Relaxed surfaces of ZrCa26C27Se9 (P-6m2)

Miller indices refer to the conventional cell with roughly a = 12.3 Å, c = 9.3 Å. A slab's termination, or an adsorbate's site, needn't be the most stable one. Unless it was free, the lattice is the bulk crystal's, which may come from another functional.

A (10-10) slab (27 C, 26 Ca, 9 Se and 1 Zr atoms), relaxed in r2SCAN with the first 27 atoms held:
63
Lattice="9.297 0 0 0 12.1438 0 0 0 25.5697" pbc="T T F"
Se 4.649 2.029 11.01
Ca 0 2.06 11.013
Zr 0 6.072 11.016
Se 4.649 6.072 11.016
Ca 0 10.083 11.013
Se 4.649 10.115 11.01
Ca 2.829 4.119 12.143
Ca 6.468 4.119 12.143
Ca 2.829 8.025 12.143
Ca 6.468 8.025 12.143
Ca 2.835 0 12.187
Ca 6.462 0 12.187
C 0 6.072 13.242
C 1.338 6.072 13.182
C 7.959 6.072 13.182
C 1.329 2.029 13.35
C 7.968 2.029 13.35
C 1.329 10.114 13.35
C 7.968 10.114 13.35
C 0 2.026 13.352
C 0 10.118 13.352
Ca 0 0 14.521
Se 4.649 0 14.521
Ca 0 4.068 14.491
Se 4.649 4.055 14.52
Ca 0 8.075 14.491
Se 4.649 8.089 14.52
Se 4.649 0 7.564
Se 4.649 4.022 7.653
Se 4.649 8.122 7.653
Ca 2.911 1.964 8.712
Ca 6.386 1.964 8.712
Ca 2.889 6.072 8.739
Ca 6.408 6.072 8.739
Ca 2.911 10.18 8.712
Ca 6.386 10.18 8.712
C 0 0 9.777
C 0 4.166 9.823
C 0 7.978 9.823
C 1.328 0 9.924
C 7.969 0 9.924
C 1.317 4.258 10.021
C 7.98 4.258 10.021
C 1.317 7.885 10.021
C 7.98 7.885 10.021
Ca 2.703 2.03 15.539
Ca 6.594 2.03 15.539
Ca 2.703 10.113 15.539
Ca 6.594 10.113 15.539
Ca 2.717 6.072 15.567
Ca 6.58 6.072 15.567
C 1.329 4.076 16.745
C 7.968 4.076 16.745
C 1.329 8.068 16.745
C 7.968 8.068 16.745
C 0 0 16.831
C 1.33 0 16.784
C 7.967 0 16.784
C 0 4.077 16.791
C 0 8.067 16.791
Ca 0 2.048 18.052
Ca 0 6.072 18.097
Ca 0 10.096 18.052

A (11-20) slab (54 C, 52 Ca, 18 Se and 2 Zr atoms), relaxed in r2SCAN with the first 42 atoms held:
126
Lattice="9.297 0 0 0 21.0337 0 0 0 25.2127" pbc="T T F"
C 1.338 9.433 11.447
C 7.959 9.433 11.447
C 0 9.404 11.499
Ca 2.829 11.644 11.523
Ca 6.468 11.644 11.523
C 0 2.336 11.596
C 1.329 2.334 11.6
C 7.968 2.334 11.6
Ca 2.835 4.673 11.592
Ca 6.462 4.673 11.592
Ca 0 7.044 11.578
Se 4.649 7.018 11.597
Ca 0 13.992 11.574
Se 4.649 14.021 11.587
C 0 16.355 11.602
C 1.33 16.36 11.594
C 7.967 16.36 11.594
Ca 2.862 18.695 11.592
Ca 6.435 18.695 11.592
Ca 0 21.031 11.631
Se 4.649 21.028 11.599
Ca 0 3.475 13.639
Se 4.649 3.504 13.626
C 0 5.838 13.61
C 1.33 5.843 13.619
C 7.967 5.843 13.619
Ca 2.862 8.179 13.621
Ca 6.435 8.179 13.621
Ca 0 10.514 13.582
Se 4.649 10.511 13.613
C 0 12.853 13.617
C 1.329 12.851 13.613
C 7.968 12.851 13.613
Ca 2.835 15.189 13.621
Ca 6.462 15.189 13.621
Se 4.649 17.535 13.616
Ca 0 17.561 13.634
Ca 2.829 1.128 13.689
Ca 6.468 1.128 13.689
C 0 19.92 13.714
C 1.338 19.95 13.766
C 7.959 19.95 13.766
Se 4.649 6.749 7.333
Se 4.649 20.715 7.34
Ca 0 0.403 7.416
Se 4.649 13.745 7.355
Ca 0 14.339 7.441
C 0 2.688 7.513
Ca 0 7.435 7.473
C 0 16.633 7.54
C 0 9.714 7.604
C 1.315 2.563 7.689
C 7.982 2.563 7.689
C 1.316 16.516 7.715
C 7.982 16.516 7.715
Ca 2.8 4.602 7.817
Ca 6.497 4.602 7.817
Ca 2.792 18.576 7.819
Ca 6.505 18.576 7.819
C 1.312 9.619 7.852
C 7.985 9.619 7.852
Ca 2.823 11.581 7.888
Ca 6.474 11.581 7.888
Ca 2.832 1.129 9.403
Ca 6.465 1.129 9.403
C 0 5.964 9.411
C 1.327 5.963 9.439
C 7.97 5.963 9.439
Ca 2.813 8.199 9.444
Ca 6.484 8.199 9.444
C 0 12.883 9.428
Ca 2.849 15.126 9.395
Ca 6.448 15.126 9.395
C 0 19.982 9.419
C 1.327 19.961 9.448
C 7.97 19.961 9.448
C 1.336 12.802 9.479
C 7.961 12.802 9.479
Se 4.649 3.414 9.6
Ca 0 3.578 9.634
Se 4.649 10.397 9.624
Zr 0 10.617 9.616
Se 4.649 17.418 9.608
Ca 0 17.588 9.633
Zr 0 0.1 15.596
Se 4.649 6.902 15.604
Ca 0 7.072 15.58
Se 4.649 13.931 15.612
Ca 0 14.095 15.578
Se 4.649 20.914 15.589
C 1.336 2.285 15.734
C 7.961 2.285 15.734
C 0 2.366 15.785
Ca 2.849 4.609 15.818
Ca 6.448 4.609 15.818
C 1.327 9.444 15.765
C 7.97 9.444 15.765
C 0 9.465 15.794
Ca 2.832 11.646 15.81
Ca 6.465 11.646 15.81
C 0 16.481 15.802
C 1.327 16.48 15.774
C 7.97 16.48 15.774
Ca 2.813 18.716 15.769
Ca 6.484 18.716 15.769
Ca 2.823 1.064 17.324
Ca 6.474 1.064 17.324
Ca 2.792 8.059 17.393
Ca 6.505 8.059 17.393
Ca 2.8 15.119 17.396
Ca 6.497 15.119 17.396
C 1.312 20.136 17.361
C 7.985 20.136 17.361
C 1.316 5.999 17.498
C 7.982 5.999 17.498
C 1.315 13.079 17.524
C 7.982 13.079 17.524
C 0 20.231 17.609
C 0 6.116 17.673
C 0 13.205 17.7
Ca 0 17.952 17.739
Ca 0 3.822 17.772
Ca 0 10.92 17.797
Se 4.649 3.228 17.858
Se 4.649 10.199 17.873
Se 4.649 17.266 17.879

A (10-10) slab (27 C, 26 Ca, 9 Se and 1 Zr atoms), relaxed in r2SCAN with the first 21 atoms held:
63
Lattice="9.297 0 0 0 12.1438 0 0 0 24.3977" pbc="T T F"
Ca 0 0 11.046
Se 4.649 0 11.046
Se 4.649 4.046 11.053
Ca 0 4.064 11.079
Ca 0 8.08 11.079
Se 4.649 8.098 11.053
Ca 2.862 2.022 12.213
Ca 6.435 2.022 12.213
Ca 2.862 10.122 12.213
Ca 6.435 10.122 12.213
Ca 2.829 6.072 12.296
Ca 6.468 6.072 12.296
C 0 0 13.392
C 1.33 0 13.382
C 7.967 0 13.382
C 0 4.144 13.438
C 0 8 13.438
C 1.338 4.195 13.468
C 7.959 4.195 13.468
C 1.338 7.948 13.468
C 7.959 7.948 13.468
Ca 0 2.028 7.45
Ca 0 6.072 7.427
Ca 0 10.115 7.45
Se 4.649 2.027 7.581
Se 4.649 6.072 7.568
Se 4.649 10.117 7.581
Ca 2.946 0 8.747
Ca 6.351 0 8.747
Ca 2.943 4.061 8.766
Ca 6.354 4.061 8.766
Ca 2.943 8.083 8.766
Ca 6.354 8.083 8.766
C 0 2.046 9.84
C 1.329 2.046 9.836
C 7.968 2.046 9.836
C 0 6.072 9.812
C 1.329 6.072 9.808
C 7.968 6.072 9.808
C 0 10.098 9.84
C 1.329 10.098 9.836
C 7.968 10.098 9.836
Ca 0 2.04 14.547
Ca 0 10.104 14.547
Zr 0 6.072 14.631
Se 4.649 2.031 14.71
Se 4.649 10.113 14.71
Se 4.649 6.072 14.794
Ca 2.657 0 15.766
Ca 6.64 0 15.766
Ca 2.654 4.035 15.825
Ca 6.643 4.035 15.825
Ca 2.654 8.109 15.825
Ca 6.643 8.109 15.825
C 1.283 6.072 16.457
C 8.014 6.072 16.457
C 1.301 1.992 16.657
C 7.997 1.992 16.657
C 1.301 10.152 16.657
C 7.997 10.152 16.657
C 0 6.072 16.804
C 0 1.987 16.881
C 0 10.157 16.881

A (20-21) slab (81 C, 78 Ca, 27 Se and 3 Zr atoms), relaxed in r2SCAN with the first 99 atoms held:
189
Lattice="12.1438 0 0 6.0719 21.3622 0 0 0 30.5814" pbc="T T F"
Ca 8.093 16.352 11.752
Ca 12.144 16.374 11.769
Ca 16.195 16.352 11.752
Ca 10.122 9.667 11.998
Ca 14.166 9.667 11.998
C 6.072 14.462 12.034
C 10.121 14.465 12.029
C 14.167 14.465 12.029
C 6.072 0.683 12.093
Ca 6.072 9.655 12.087
C 2.029 0.609 12.243
C 10.114 0.609 12.243
Ca 4.064 12.717 12.42
Ca 8.08 12.717 12.42
Ca 12.144 12.733 12.392
C 6.072 1.819 12.804
C 2.026 1.765 12.899
C 10.118 1.765 12.899
Se 2.029 6.964 13.15
Se 10.115 6.964 13.15
Ca 4.119 4.822 13.24
Ca 8.025 4.822 13.24
Se 6.072 6.961 13.154
Ca 12.144 4.806 13.282
C 6.072 3.013 13.411
Ca 8.093 19.509 13.537
Ca 12.144 19.483 13.527
Ca 16.195 19.509 13.537
C 2.029 2.922 13.552
C 10.114 2.922 13.552
C 4.195 10.375 13.841
C 7.948 10.375 13.841
C 12.144 10.425 13.771
Ca 4.068 1.204 13.891
Ca 8.075 1.204 13.891
Ca 12.144 1.189 13.917
C 12.144 11.578 14.434
C 4.144 11.555 14.474
C 8 11.555 14.474
Se 8.098 16.776 14.686
Se 12.144 16.779 14.68
Se 16.189 16.776 14.686
Ca 10.122 14.65 14.817
Ca 14.166 14.65 14.817
Ca 6.072 14.58 14.873
Ca 4.119 7.989 15.031
Ca 8.025 7.989 15.031
Ca 12.144 7.962 15.067
C 12.144 12.74 15.08
C 4.195 12.705 15.159
C 7.948 12.705 15.159
C 6.072 20.241 15.303
C 10.121 20.243 15.297
C 14.167 20.243 15.297
Zr 6.072 11.007 15.443
Ca 10.083 11.008 15.441
Ca 14.204 11.008 15.441
C 4.04 0.041 15.947
C 8.104 0.041 15.947
C 12.144 0.037 15.953
Se 4.055 5.236 16.205
Se 8.089 5.236 16.205
Se 12.144 5.235 16.206
Ca 2.021 3.082 16.329
Ca 6.072 3.104 16.346
Ca 10.123 3.082 16.329
C 4.049 1.195 16.606
C 8.095 1.195 16.606
C 12.144 1.192 16.611
Ca 10.122 17.759 16.576
Ca 14.166 17.759 16.576
C 6.072 8.775 16.67
Ca 6.072 17.747 16.664
C 10.114 8.701 16.82
C 14.173 8.701 16.82
Ca 8.08 20.809 16.997
Ca 12.144 20.825 16.969
Ca 16.208 20.809 16.997
C 6.072 9.911 17.381
C 10.118 9.857 17.476
C 14.169 9.857 17.476
Se 6.072 15.053 17.731
Se 10.115 15.056 17.727
Se 14.173 15.056 17.727
Ca 4.119 12.915 17.817
Ca 8.025 12.915 17.817
Ca 12.144 12.898 17.859
C 6.072 11.105 17.988
Ca 2.021 6.239 18.114
Ca 6.072 6.213 18.105
Ca 10.123 6.239 18.114
C 10.114 11.015 18.129
C 14.173 11.015 18.129
C 12.144 18.518 18.348
C 7.948 18.468 18.418
C 16.339 18.468 18.418
Ca 4.068 9.296 18.468
Ca 8.075 9.296 18.468
Ca 12.144 9.281 18.494
Ca 6.072 1.637 7.954
Ca 4.063 11.381 9.416
Ca 8.081 11.381 9.416
Ca 12.144 11.422 9.408
C 4.342 2.24 9.48
C 7.802 2.24 9.48
C 12.144 2.27 9.776
C 4.21 3.544 9.8
C 7.934 3.544 9.8
C 12.144 3.573 9.95
Se 4.04 8.705 9.998
Se 8.104 8.705 9.998
Se 12.144 8.751 9.993
Ca 1.966 6.439 10.325
Ca 10.178 6.439 10.325
C 12.144 4.831 10.429
Ca 6.072 6.434 10.369
C 4.213 4.668 10.521
C 7.931 4.668 10.521
C 6.072 12.198 10.644
Ca 12.144 0.04 10.707
Ca 2.12 2.895 10.748
Ca 10.024 2.895 10.748
C 10.106 12.182 10.668
C 14.182 12.182 10.668
Ca 10.177 21.341 10.668
Ca 14.11 21.341 10.668
Zr 6.072 2.963 10.926
C 6.072 13.427 11.218
C 10.108 13.416 11.232
C 14.18 13.416 11.232
Se 6.072 18.521 11.458
Se 10.126 18.52 11.473
Se 14.162 18.52 11.473
C 12.144 19.674 19.012
C 7.943 19.598 19.066
C 16.345 19.598 19.066
Se 2.126 3.532 19.166
Se 6.072 3.47 19.22
Se 10.018 3.532 19.166
Ca 12.144 1.776 19.318
Ca 4.021 1.272 19.438
Ca 8.122 1.272 19.438
Ca 8.009 16.166 19.576
Ca 16.279 16.166 19.576
C 12.144 20.847 19.625
C 8.076 20.808 19.652
C 16.211 20.808 19.652
C 12.144 7.124 19.793
Ca 12.144 15.904 19.797
Ca 10.082 19.024 20.039
Ca 14.206 19.024 20.039
C 4.052 6.821 20.06
C 8.092 6.821 20.06
C 4.092 8.074 20.509
C 8.052 8.074 20.509
C 12.144 8.206 20.548
Zr 6.072 20.247 20.597
Ca 6.072 11.237 20.775
Ca 10.156 11.259 20.772
Ca 14.132 11.259 20.772
Se 12.144 13.237 20.816
Se 4.046 13.243 20.862
Se 8.098 13.243 20.862
Ca 4.041 4.341 20.998
Ca 8.103 4.341 20.998
C 4.102 9.312 20.996
C 8.042 9.312 20.996
C 12.144 9.341 21.262
C 9.883 16.838 21.468
C 14.405 16.838 21.468
Ca 10.111 7.713 21.643
Ca 14.177 7.713 21.643
C 6.072 16.328 21.63
Ca 6.072 7.72 21.825
C 6.072 17.615 21.919
Se 12.144 0.997 22.119
C 9.951 17.989 22.16
C 14.337 17.989 22.16
C 6.072 18.916 22.169
Se 4.017 1.761 22.319
Se 8.126 1.761 22.319
Ca 12.144 21.084 22.289
Ca 8.155 15.472 22.557
Ca 16.132 15.472 22.557
C 10.308 19.174 22.626
C 13.98 19.174 22.626
Ca 8.473 20.86 22.672
Ca 15.814 20.86 22.672
Ca 12.144 17.524 22.972

A (11-21) slab (81 C, 78 Ca, 27 Se and 3 Zr atoms), relaxed in r2SCAN with the first 102 atoms held:
189
Lattice="15.294 0 0 0.8303 15.2715 0 0 0 31.7207" pbc="T T F"
C 1.644 0.065 12.116
C 12.111 5.033 12.234
C 7.29 10.119 12.239
Se 3.656 3.463 12.355
Se 14.129 8.553 12.355
Se 9.308 13.644 12.355
C 12.107 0.196 12.471
C 2.459 10.377 12.476
C 7.158 5.287 12.594
Ca 0.999 2.5 12.995
Ca 11.438 7.612 13.071
Ca 6.601 12.687 13.056
C 12.911 0.961 13.201
Ca 9.667 4.373 13.215
Ca 4.887 9.416 13.219
C 3.274 11.142 13.195
Ca 15.364 14.548 13.172
Ca 6.313 2.873 13.35
C 8.013 6.056 13.282
Ca 1.526 7.887 13.332
Ca 12.015 12.993 13.346
C 13.722 1.726 13.924
C 4.075 11.908 13.93
Se 0.446 5.249 14.043
Se 5.257 0.161 14.051
C 8.785 6.829 14.057
Se 10.917 10.331 14.054
C 8.884 1.985 14.17
C 4.178 6.942 14.165
C 14.54 12.16 14.17
Ca 13.027 4.288 14.755
Ca 8.202 9.321 14.809
Ca 3.401 14.485 14.769
Ca 11.303 1.048 14.897
C 9.695 2.747 14.897
Zr 6.482 6.139 14.897
C 4.951 7.756 14.897
Ca 1.661 11.229 14.897
C 15.341 12.933 14.897
Ca 3.211 4.594 14.985
Ca 13.609 9.669 15.024
Ca 8.805 14.775 15.038
C 10.499 3.515 15.623
C 5.805 8.483 15.628
C 0.862 13.691 15.624
Se 2.055 1.938 15.74
C 5.668 3.876 15.736
Se 12.518 7.037 15.742
Se 7.699 12.118 15.75
C 0.852 8.855 15.864
C 11.326 13.941 15.869
Ca 14.632 0.986 16.447
Ca 9.753 6.131 16.444
C 6.482 4.606 16.511
Ca 5.006 11.182 16.462
Ca 8.073 2.863 16.578
Ca 3.297 7.909 16.574
C 1.661 9.614 16.598
Ca 13.728 12.998 16.622
C 12.133 14.709 16.593
Ca 4.742 1.27 16.723
Ca 15.231 6.376 16.738
Ca 10.413 11.416 16.798
C 7.295 5.417 17.2
C 12.111 0.2 17.322
C 2.469 10.386 17.318
Se 14.129 3.725 17.439
Se 9.308 8.815 17.439
Se 4.486 13.906 17.439
C 7.28 0.458 17.559
C 2.464 5.548 17.555
C 12.81 10.64 17.677
Ca 11.422 2.768 18.139
Ca 6.651 7.852 18.079
Ca 1.795 12.965 18.155
C 8.095 1.223 18.279
Ca 4.891 4.629 18.255
C 3.269 6.314 18.285
Ca 15.319 9.725 18.299
Ca 10.539 14.768 18.303
Ca 1.542 3.074 18.43
Ca 11.964 8.225 18.433
C 13.664 11.408 18.366
Ca 7.178 13.239 18.415
C 8.897 1.989 19.013
C 4.08 7.079 19.008
Se 0.444 0.413 19.137
Se 10.909 5.513 19.135
Se 6.097 10.601 19.127
C 14.437 12.181 19.141
C 9.83 12.294 19.249
C 4.067 2.241 19.253
C 14.535 7.337 19.254
Ca 3.384 9.641 19.839
Ca 8.222 4.566 19.853
Ca 13.853 14.674 19.892
Ca 6.482 1.311 19.98
C 4.868 3.014 19.98
Ca 1.661 6.401 19.98
C 15.346 8.099 19.98
Zr 12.133 11.492 19.98
C 10.602 13.108 19.98
Ca 5.003 13.686 7.78
C 2.851 14.727 8.134
Ca 5.235 2.31 8.313
C 2.724 0.56 8.399
Ca 1.772 12.576 8.543
Se 5.261 4.97 8.89
Se 15.623 10.2 8.943
C 3.029 1.673 9.076
Ca 6.269 10.428 9.226
C 4.135 11.672 9.255
C 14.145 1.312 9.533
Ca 11.263 5.548 9.676
C 9.19 6.497 9.706
Zr 0.945 0.642 9.768
Ca 2.486 4.048 9.781
C 14.755 2.454 9.879
Ca 12.881 9.476 9.907
C 4.969 12.497 9.885
Ca 7.914 14.135 9.906
C 9.932 7.543 10.027
Ca 7.868 4.492 10.114
Ca 2.979 9.383 10.105
Ca 13.851 14.509 10.128
Se 6.984 1.65 10.49
C 15.386 3.42 10.51
C 10.674 8.524 10.547
C 5.678 13.425 10.511
Se 12.425 12.116 10.606
Se 2.017 6.77 10.679
C 5.514 8.723 10.846
C 0.912 13.654 10.763
C 10.463 3.38 10.972
Ca 4.09 0.736 11.354
Ca 12.928 2.494 11.384
Ca 14.738 5.695 11.513
Ca 7.987 7.66 11.455
C 6.416 9.469 11.477
Ca 9.812 10.758 11.496
Ca 3.356 12.784 11.535
C 1.689 14.461 11.485
C 11.304 4.191 11.591
Ca 4.735 6.119 11.634
Ca 15.257 11.212 11.661
Ca 9.562 1.129 11.839
Ca 4.125 14.884 20.024
Ca 13.55 4.903 20.211
Ca 8.883 10.039 20.181
C 5.637 3.915 20.582
C 11.564 13.772 20.613
C 0.931 8.802 20.69
Se 12.388 2.288 20.829
Se 2.87 12.32 20.802
C 6.321 14.101 20.818
Se 7.702 7.359 20.868
C 11.253 9.08 20.913
C 0.873 3.742 21.291
Ca 5.003 6.403 21.3
C 12.197 9.82 21.471
Ca 15.413 11.683 21.464
Ca 14.957 1.515 21.576
C 7.124 14.874 21.576
C 1.804 4.596 21.706
Ca 10.504 6.615 21.668
Ca 5.685 11.87 21.674
Ca 13.87 8.186 21.807
Ca 8.954 13.347 21.832
Ca 9.391 1.526 21.908
C 13.132 10.66 21.942
C 7.258 0.351 22.038
Ca 3.837 3.253 22.076
C 2.693 5.462 22.191
Se 9.021 4.343 22.617
C 8.035 10.966 22.571
Se 15.027 14.25 22.578
C 12.763 5.82 22.718
Se 4.386 9.003 22.685
Ca 1.824 7.859 22.99
Ca 7.088 8.92 23.125
Ca 12.231 13.73 23.137
C 9.16 11.407 23.164
Ca 11.575 3.597 23.346
C 13.825 6.363 23.31
C 10.248 12.067 23.522
Ca 0.288 4.736 23.57
C 14.973 6.948 23.641
Ca 11.368 10.153 23.674
Se 10.96 1.019 24.243

A (11-21) slab (81 C, 78 Ca, 27 Se and 3 Zr atoms), relaxed in r2SCAN with the first 102 atoms held:
189
Lattice="15.294 0 0 0.8303 15.2715 0 0 0 31.7207" pbc="T T F"
C 1.644 0.065 12.116
C 12.111 5.033 12.234
C 7.29 10.119 12.239
Se 3.656 3.463 12.355
Se 14.129 8.553 12.355
Se 9.308 13.644 12.355
C 12.107 0.196 12.471
C 2.459 10.377 12.476
C 7.158 5.287 12.594
Ca 0.999 2.5 12.995
Ca 11.438 7.612 13.071
Ca 6.601 12.687 13.056
C 12.911 0.961 13.201
Ca 9.667 4.373 13.215
Ca 4.887 9.416 13.219
C 3.274 11.142 13.195
Ca 15.364 14.548 13.172
Ca 6.313 2.873 13.35
C 8.013 6.056 13.282
Ca 1.526 7.887 13.332
Ca 12.015 12.993 13.346
C 13.722 1.726 13.924
C 4.075 11.908 13.93
Se 0.446 5.249 14.043
Se 5.257 0.161 14.051
C 8.785 6.829 14.057
Se 10.917 10.331 14.054
C 8.884 1.985 14.17
C 4.178 6.942 14.165
C 14.54 12.16 14.17
Ca 13.027 4.288 14.755
Ca 8.202 9.321 14.809
Ca 3.401 14.485 14.769
Ca 11.303 1.048 14.897
C 9.695 2.747 14.897
Zr 6.482 6.139 14.897
C 4.951 7.756 14.897
Ca 1.661 11.229 14.897
C 15.341 12.933 14.897
Ca 3.211 4.594 14.985
Ca 13.609 9.669 15.024
Ca 8.805 14.775 15.038
C 10.499 3.515 15.623
C 5.805 8.483 15.628
C 0.862 13.691 15.624
Se 2.055 1.938 15.74
C 5.668 3.876 15.736
Se 12.518 7.037 15.742
Se 7.699 12.118 15.75
C 0.852 8.855 15.864
C 11.326 13.941 15.869
Ca 14.632 0.986 16.447
Ca 9.753 6.131 16.444
C 6.482 4.606 16.511
Ca 5.006 11.182 16.462
Ca 8.073 2.863 16.578
Ca 3.297 7.909 16.574
C 1.661 9.614 16.598
Ca 13.728 12.998 16.622
C 12.133 14.709 16.593
Ca 4.742 1.27 16.723
Ca 15.231 6.376 16.738
Ca 10.413 11.416 16.798
C 7.295 5.417 17.2
C 12.111 0.2 17.322
C 2.469 10.386 17.318
Se 14.129 3.725 17.439
Se 9.308 8.815 17.439
Se 4.486 13.906 17.439
C 7.28 0.458 17.559
C 2.464 5.548 17.555
C 12.81 10.64 17.677
Ca 11.422 2.768 18.139
Ca 6.651 7.852 18.079
Ca 1.795 12.965 18.155
C 8.095 1.223 18.279
Ca 4.891 4.629 18.255
C 3.269 6.314 18.285
Ca 15.319 9.725 18.299
Ca 10.539 14.768 18.303
Ca 1.542 3.074 18.43
Ca 11.964 8.225 18.433
C 13.664 11.408 18.366
Ca 7.178 13.239 18.415
C 8.897 1.989 19.013
C 4.08 7.079 19.008
Se 0.444 0.413 19.137
Se 10.909 5.513 19.135
Se 6.097 10.601 19.127
C 14.437 12.181 19.141
C 9.83 12.294 19.249
C 4.067 2.241 19.253
C 14.535 7.337 19.254
Ca 3.384 9.641 19.839
Ca 8.222 4.566 19.853
Ca 13.853 14.674 19.892
Ca 6.482 1.311 19.98
C 4.868 3.014 19.98
Ca 1.661 6.401 19.98
C 15.346 8.099 19.98
Zr 12.133 11.492 19.98
C 10.602 13.108 19.98
Ca 5 13.686 7.782
C 2.85 14.728 8.132
Ca 5.234 2.311 8.314
C 2.723 0.56 8.399
Ca 1.77 12.577 8.543
Se 5.262 4.972 8.89
Se 15.622 10.2 8.943
C 3.029 1.672 9.078
Ca 6.268 10.429 9.229
C 4.134 11.671 9.255
C 14.144 1.312 9.532
Ca 11.265 5.543 9.674
C 9.193 6.495 9.706
Zr 0.944 0.641 9.768
Ca 2.485 4.047 9.781
C 14.754 2.454 9.878
Ca 12.88 9.476 9.908
C 4.968 12.496 9.885
Ca 7.914 14.136 9.908
C 9.934 7.541 10.028
Ca 7.869 4.49 10.113
Ca 2.977 9.384 10.105
Ca 13.851 14.51 10.128
Se 6.985 1.65 10.489
C 15.385 3.42 10.508
C 10.672 8.525 10.548
C 5.679 13.422 10.51
Se 12.424 12.116 10.605
Se 2.018 6.77 10.678
C 5.514 8.722 10.847
C 0.912 13.654 10.763
C 10.463 3.38 10.972
Ca 4.088 0.736 11.355
Ca 12.928 2.494 11.384
Ca 14.738 5.695 11.513
Ca 7.988 7.66 11.453
C 6.416 9.468 11.477
Ca 9.813 10.758 11.496
Ca 3.355 12.784 11.535
C 1.688 14.461 11.485
C 11.305 4.191 11.591
Ca 4.734 6.121 11.63
Ca 15.257 11.213 11.661
Ca 9.563 1.129 11.84
Ca 4.112 14.905 20.029
Ca 13.592 4.874 20.237
Ca 8.868 10.024 20.184
C 5.647 3.905 20.58
C 11.568 13.762 20.614
C 0.93 8.807 20.688
Se 12.401 2.265 20.833
Se 2.879 12.323 20.799
C 6.332 14.094 20.823
Se 7.693 7.35 20.869
C 11.217 9.062 20.896
C 0.828 3.799 21.169
Ca 4.993 6.369 21.302
C 12.196 9.77 21.424
Ca 15.429 11.641 21.46
Ca 14.991 1.503 21.617
C 1.794 4.59 21.612
C 7.145 14.861 21.57
Ca 10.506 6.59 21.667
Ca 5.678 11.85 21.68
Ca 13.877 8.13 21.82
Ca 8.965 13.323 21.841
Ca 9.424 1.53 21.885
C 13.142 10.601 21.886
C 7.29 0.332 22.02
Ca 3.809 3.218 22.095
C 2.692 5.423 22.15
Se 9.04 4.322 22.612
C 8.03 10.946 22.575
Se 15.005 14.206 22.558
C 12.739 5.839 22.698
Se 4.386 8.996 22.679
Ca 1.838 7.815 22.979
Ca 7.082 8.895 23.133
C 9.165 11.377 23.155
Ca 12.228 13.735 23.159
C 13.857 6.271 23.275
Ca 11.606 3.587 23.361
C 10.262 12.029 23.504
Ca 0.468 4.668 23.599
C 15.016 6.844 23.596
Ca 11.365 10.103 23.626
Se 10.929 1.007 24.241
